Relaxed structures from a DFT study of H2S adsorbed on bare Cu(111)

They can include metastable forms and reference structures, such as a clean host or a free molecule. Learned potentials proposed many of the starting structures, and made any amorphous part.

A slab (Cu64H2S), relaxed in r2SCAN+rVV10 with the first 32 atoms held:
67
Lattice="10.07 0 0 -5.035 8.7209 0 0 0 23" pbc="T T F"
Cu 0 1.454 5
Cu 2.518 1.454 5
Cu 5.035 1.454 5
Cu 7.553 1.454 5
Cu -1.259 3.634 5
Cu 1.259 3.634 5
Cu 3.776 3.634 5
Cu 6.294 3.634 5
Cu -2.518 5.814 5
Cu 0 5.814 5
Cu 2.518 5.814 5
Cu 5.035 5.814 5
Cu -3.776 7.994 5
Cu -1.259 7.994 5
Cu 1.259 7.994 5
Cu 3.776 7.994 5
Cu 1.259 0.727 7.056
Cu 3.776 0.727 7.056
Cu 6.294 0.727 7.056
Cu 8.811 0.727 7.056
Cu 0 2.907 7.056
Cu 2.518 2.907 7.056
Cu 5.035 2.907 7.056
Cu 7.553 2.907 7.056
Cu -1.259 5.087 7.056
Cu 1.259 5.087 7.056
Cu 3.776 5.087 7.056
Cu 6.294 5.087 7.056
Cu -2.518 7.267 7.056
Cu 0 7.267 7.056
Cu 2.518 7.267 7.056
Cu 5.035 7.267 7.056
Cu 2.48 0.022 9.095
Cu 4.995 0.021 9.089
Cu 7.517 0.021 9.093
Cu 10.036 0.022 9.092
Cu 1.223 2.198 9.091
Cu 3.739 2.199 9.091
Cu 6.257 2.201 9.098
Cu 8.774 2.201 9.1
Cu -0.036 4.382 9.092
Cu 2.48 4.398 9.12
Cu 4.999 4.382 9.093
Cu 7.516 4.382 9.097
Cu -1.297 6.565 9.09
Cu 1.235 6.554 9.119
Cu 3.725 6.556 9.123
Cu 6.257 6.564 9.092
Cu -0.045 1.481 11.135
Cu 2.472 1.479 11.128
Cu 4.987 1.479 11.132
Cu 7.505 1.485 11.133
Cu 1.199 3.642 11.105
Cu 3.744 3.643 11.11
Cu -1.309 3.659 11.132
Cu 6.252 3.658 11.129
Cu -2.563 5.843 11.132
Cu -0.071 5.837 11.107
Cu 5.012 5.838 11.112
Cu -3.821 8.022 11.126
Cu -1.306 8.023 11.124
Cu 1.206 8.044 11.105
Cu 3.737 8.043 11.111
Cu 2.468 5.84 11.252
S 2.472 5.851 13.612
H 1.735 4.76 13.909
H 1.452 6.686 13.9

A slab (Cu64H2S), relaxed in r2SCAN+rVV10 with the first 32 atoms held:
67
Lattice="10.07 0 0 -5.035 8.7209 0 0 0 23" pbc="T T F"
Cu 0 1.454 5
Cu 2.518 1.454 5
Cu 5.035 1.454 5
Cu 7.553 1.454 5
Cu -1.259 3.634 5
Cu 1.259 3.634 5
Cu 3.776 3.634 5
Cu 6.294 3.634 5
Cu -2.518 5.814 5
Cu 0 5.814 5
Cu 2.518 5.814 5
Cu 5.035 5.814 5
Cu -3.776 7.994 5
Cu -1.259 7.994 5
Cu 1.259 7.994 5
Cu 3.776 7.994 5
Cu 1.259 0.727 7.056
Cu 3.776 0.727 7.056
Cu 6.294 0.727 7.056
Cu 8.811 0.727 7.056
Cu 0 2.907 7.056
Cu 2.518 2.907 7.056
Cu 5.035 2.907 7.056
Cu 7.553 2.907 7.056
Cu -1.259 5.087 7.056
Cu 1.259 5.087 7.056
Cu 3.776 5.087 7.056
Cu 6.294 5.087 7.056
Cu -2.518 7.267 7.056
Cu 0 7.267 7.056
Cu 2.518 7.267 7.056
Cu 5.035 7.267 7.056
Cu 2.48 0.024 9.091
Cu 5.013 0.013 9.123
Cu 7.502 0.015 9.117
Cu 10.034 0.023 9.09
Cu 1.222 2.202 9.095
Cu 3.736 2.201 9.089
Cu 6.257 2.202 9.092
Cu 8.778 2.202 9.092
Cu -0.036 4.379 9.093
Cu 2.479 4.379 9.09
Cu 4.998 4.381 9.097
Cu 7.516 4.382 9.1
Cu -1.295 6.562 9.096
Cu 1.22 6.578 9.122
Cu 3.739 6.561 9.091
Cu 6.257 6.563 9.097
Cu -0.046 1.48 11.127
Cu 2.469 1.482 11.125
Cu 4.979 1.503 11.108
Cu 7.514 1.502 11.105
Cu -1.306 3.659 11.135
Cu 1.213 3.658 11.129
Cu 3.728 3.66 11.131
Cu 6.246 3.665 11.133
Cu -2.568 5.839 11.131
Cu -0.059 5.822 11.112
Cu 2.484 5.821 11.108
Cu 4.992 5.838 11.13
Cu -3.824 8.022 11.132
Cu -1.329 8.019 11.113
Cu 3.754 8.017 11.106
Cu 1.216 8.022 11.252
S 1.201 8.021 13.611
H 6.567 0.575 13.902
H 2.437 7.573 13.909

A slab (Cu64H2S), relaxed in rev-vdW-DF2 with the first 32 atoms held:
67
Lattice="10.204 0 0 -5.102 8.8369 0 0 0 23.3059" pbc="T T F"
Cu 0 1.473 5.066
Cu 2.551 1.473 5.066
Cu 5.102 1.473 5.066
Cu 7.653 1.473 5.066
Cu -1.276 3.682 5.066
Cu 1.276 3.682 5.066
Cu 3.826 3.682 5.066
Cu 6.378 3.682 5.066
Cu -2.551 5.891 5.066
Cu 0 5.891 5.066
Cu 2.551 5.891 5.066
Cu 5.102 5.891 5.066
Cu -3.826 8.1 5.066
Cu -1.276 8.1 5.066
Cu 1.276 8.1 5.066
Cu 3.826 8.1 5.066
Cu 1.276 0.737 7.15
Cu 3.826 0.737 7.15
Cu 6.378 0.737 7.15
Cu 8.928 0.737 7.15
Cu 0 2.946 7.15
Cu 2.551 2.946 7.15
Cu 5.102 2.946 7.15
Cu 7.653 2.946 7.15
Cu -1.276 5.155 7.15
Cu 1.276 5.155 7.15
Cu 3.826 5.155 7.15
Cu 6.378 5.155 7.15
Cu -2.551 7.364 7.15
Cu 0 7.364 7.15
Cu 2.552 7.364 7.15
Cu 5.102 7.364 7.15
Cu 2.518 0.02 9.214
Cu 5.067 0.037 9.24
Cu 7.62 0.019 9.209
Cu 10.171 0.021 9.215
Cu 1.241 2.231 9.209
Cu 3.808 2.221 9.241
Cu 6.33 2.222 9.236
Cu 8.897 2.231 9.208
Cu -0.034 4.439 9.214
Cu 2.514 4.438 9.208
Cu 5.068 4.438 9.21
Cu 7.623 4.439 9.209
Cu -1.308 6.645 9.211
Cu 1.24 6.645 9.208
Cu 3.792 6.647 9.215
Cu 6.344 6.648 9.218
Cu -0.041 1.498 11.28
Cu 2.488 1.495 11.259
Cu 7.636 1.493 11.251
Cu -1.316 3.706 11.276
Cu 1.233 3.707 11.274
Cu 3.777 3.728 11.255
Cu 6.345 3.728 11.251
Cu -2.592 5.914 11.283
Cu -0.04 5.913 11.277
Cu 2.509 5.915 11.279
Cu 5.06 5.919 11.282
Cu -3.871 8.123 11.28
Cu -1.328 8.107 11.259
Cu 1.247 8.105 11.254
Cu 3.789 8.122 11.278
Cu 5.066 1.498 11.399
S 5.051 1.495 13.803
H 6.295 1.024 14.086
H 5.418 2.775 14.082

A slab (Cu64H2S), relaxed in vdW-DF2 with the first 32 atoms held:
67
Lattice="10.6168 0 0 -5.3084 9.1944 0 0 0 24.2489" pbc="T T F"
Cu 0 1.533 5.271
Cu 2.655 1.533 5.271
Cu 5.308 1.533 5.271
Cu 7.963 1.533 5.271
Cu -1.327 3.831 5.271
Cu 1.327 3.831 5.271
Cu 3.981 3.831 5.271
Cu 6.636 3.831 5.271
Cu -2.655 6.13 5.271
Cu 0 6.13 5.271
Cu 2.655 6.13 5.271
Cu 5.308 6.13 5.271
Cu -3.981 8.428 5.271
Cu -1.327 8.428 5.271
Cu 1.327 8.428 5.271
Cu 3.981 8.428 5.271
Cu 1.327 0.766 7.439
Cu 3.981 0.766 7.439
Cu 6.636 0.766 7.439
Cu 9.289 0.766 7.439
Cu 0 3.065 7.439
Cu 2.655 3.065 7.439
Cu 5.308 3.065 7.439
Cu 7.963 3.065 7.439
Cu -1.327 5.363 7.439
Cu 1.327 5.363 7.439
Cu 3.981 5.363 7.439
Cu 6.636 5.363 7.439
Cu -2.655 7.662 7.439
Cu 0 7.662 7.439
Cu 2.655 7.662 7.439
Cu 5.308 7.662 7.439
Cu 2.63 0.013 9.582
Cu 5.283 0.03 9.613
Cu 7.939 0.013 9.579
Cu 10.592 0.014 9.586
Cu 1.302 2.315 9.579
Cu 3.971 2.304 9.613
Cu 6.597 2.305 9.611
Cu 9.267 2.315 9.578
Cu -0.024 4.611 9.587
Cu 2.627 4.611 9.579
Cu 5.284 4.612 9.58
Cu 7.942 4.611 9.579
Cu -1.35 6.906 9.58
Cu 1.302 6.906 9.578
Cu 3.957 6.909 9.587
Cu 6.611 6.91 9.588
Cu -0.026 1.547 11.743
Cu 2.607 1.543 11.719
Cu 7.96 1.543 11.715
Cu -1.351 3.845 11.741
Cu 1.301 3.846 11.739
Cu 3.949 3.865 11.719
Cu 6.618 3.864 11.716
Cu -2.679 6.142 11.743
Cu -0.024 6.141 11.741
Cu 2.628 6.143 11.744
Cu 5.282 6.147 11.744
Cu -4.01 8.44 11.743
Cu -1.363 8.425 11.72
Cu 1.315 8.423 11.716
Cu 3.959 8.44 11.743
Cu 5.285 1.545 11.858
S 5.238 1.53 14.608
H 6.321 0.754 14.836
H 5.931 2.668 14.84

A slab (Cu64H2S), relaxed in RPBE with the first 32 atoms held:
67
Lattice="10.3882 0 0 -5.1941 8.9965 0 0 0 23.7268" pbc="T T F"
Cu 0 1.5 5.158
Cu 2.598 1.5 5.158
Cu 5.194 1.5 5.158
Cu 7.792 1.5 5.158
Cu -1.299 3.749 5.158
Cu 1.299 3.749 5.158
Cu 3.895 3.749 5.158
Cu 6.493 3.749 5.158
Cu -2.598 5.998 5.158
Cu 0 5.998 5.158
Cu 2.598 5.998 5.158
Cu 5.194 5.998 5.158
Cu -3.895 8.247 5.158
Cu -1.299 8.247 5.158
Cu 1.299 8.247 5.158
Cu 3.895 8.247 5.158
Cu 1.299 0.75 7.279
Cu 3.895 0.75 7.279
Cu 6.493 0.75 7.279
Cu 9.089 0.75 7.279
Cu 0 2.999 7.279
Cu 2.598 2.999 7.279
Cu 5.194 2.999 7.279
Cu 7.792 2.999 7.279
Cu -1.299 5.248 7.279
Cu 1.299 5.248 7.279
Cu 3.895 5.248 7.279
Cu 6.493 5.248 7.279
Cu -2.598 7.497 7.279
Cu 0 7.497 7.279
Cu 2.598 7.497 7.279
Cu 5.194 7.497 7.279
Cu 2.562 0.02 9.375
Cu 5.158 0.039 9.407
Cu 7.756 0.02 9.373
Cu 10.353 0.021 9.377
Cu 1.263 2.272 9.372
Cu 3.876 2.261 9.409
Cu 6.442 2.261 9.405
Cu 9.055 2.271 9.371
Cu -0.035 4.519 9.377
Cu 2.56 4.518 9.371
Cu 5.159 4.519 9.373
Cu 7.759 4.519 9.372
Cu -1.333 6.766 9.373
Cu 1.262 6.766 9.371
Cu 3.86 6.767 9.378
Cu 6.458 6.768 9.38
Cu 6.457 3.792 11.449
Cu -0.044 1.525 11.472
Cu 2.533 1.522 11.454
Cu 7.77 1.521 11.45
Cu -1.34 3.774 11.469
Cu 1.254 3.775 11.467
Cu 3.845 3.794 11.454
Cu -2.64 6.022 11.474
Cu -0.042 6.02 11.47
Cu 2.553 6.022 11.472
Cu 5.15 6.026 11.474
Cu -3.942 8.27 11.472
Cu -1.353 8.255 11.454
Cu 1.268 8.254 11.45
Cu 3.856 8.269 11.471
Cu 5.155 1.525 11.624
S 5.095 1.496 14.192
H 6.257 0.858 14.478
H 5.632 2.705 14.49
